Relaxed surfaces of Sc3AlN (Pm-3m)

Miller indices refer to the conventional cell with roughly a = 4.4 Å. A slab's termination, or an adsorbate's site, needn't be the most stable one. Unless it was free, the lattice is the bulk crystal's, which may come from another functional.

A (320) slab (9 Al, 9 N and 27 Sc atoms), relaxed in r2SCAN with the first 20 atoms held:
45
Lattice="4.4038 0 0 0 15.8781 0 0 0 26.5033" pbc="T T F"
Sc 0 1.832 11.114
N 2.202 1.832 11.114
Sc 2.202 9.771 11.114
Al 0 4.886 11.725
Sc 2.202 12.825 11.725
Sc 2.202 0 12.336
Sc 0 7.939 12.336
N 2.202 7.939 12.336
Sc 2.202 3.053 12.946
Al 0 10.993 12.946
Sc 2.202 6.107 13.557
Sc 0 14.046 13.557
N 2.202 14.046 13.557
Al 0 1.221 14.168
Sc 2.202 9.16 14.168
Sc 0 4.275 14.778
N 2.202 4.275 14.778
Sc 2.202 12.214 14.778
Al 0 7.328 15.389
Sc 2.202 15.267 15.389
Sc 0 15.332 7.429
N 2.202 15.158 7.605
Al 0 2.374 8.258
Sc 0 5.534 8.52
Sc 2.202 13.412 8.664
N 2.202 5.473 8.794
Sc 2.202 0.637 9.218
Al 0 8.516 9.509
Sc 2.202 3.663 9.781
Sc 0 11.52 9.827
N 2.202 11.66 9.965
Sc 2.202 6.76 10.408
Al 0 14.635 10.531
Sc 2.202 2.415 15.941
Sc 0 10.392 15.946
N 2.202 10.387 16.006
Sc 2.202 5.368 16.638
Al 0 13.428 16.727
Sc 0 0.636 17.186
Sc 2.202 8.617 17.206
N 2.202 0.613 17.255
Al 0 3.552 17.67
Sc 2.202 11.574 17.813
Sc 2.202 14.737 18.435
Sc 2.202 2.03 18.89
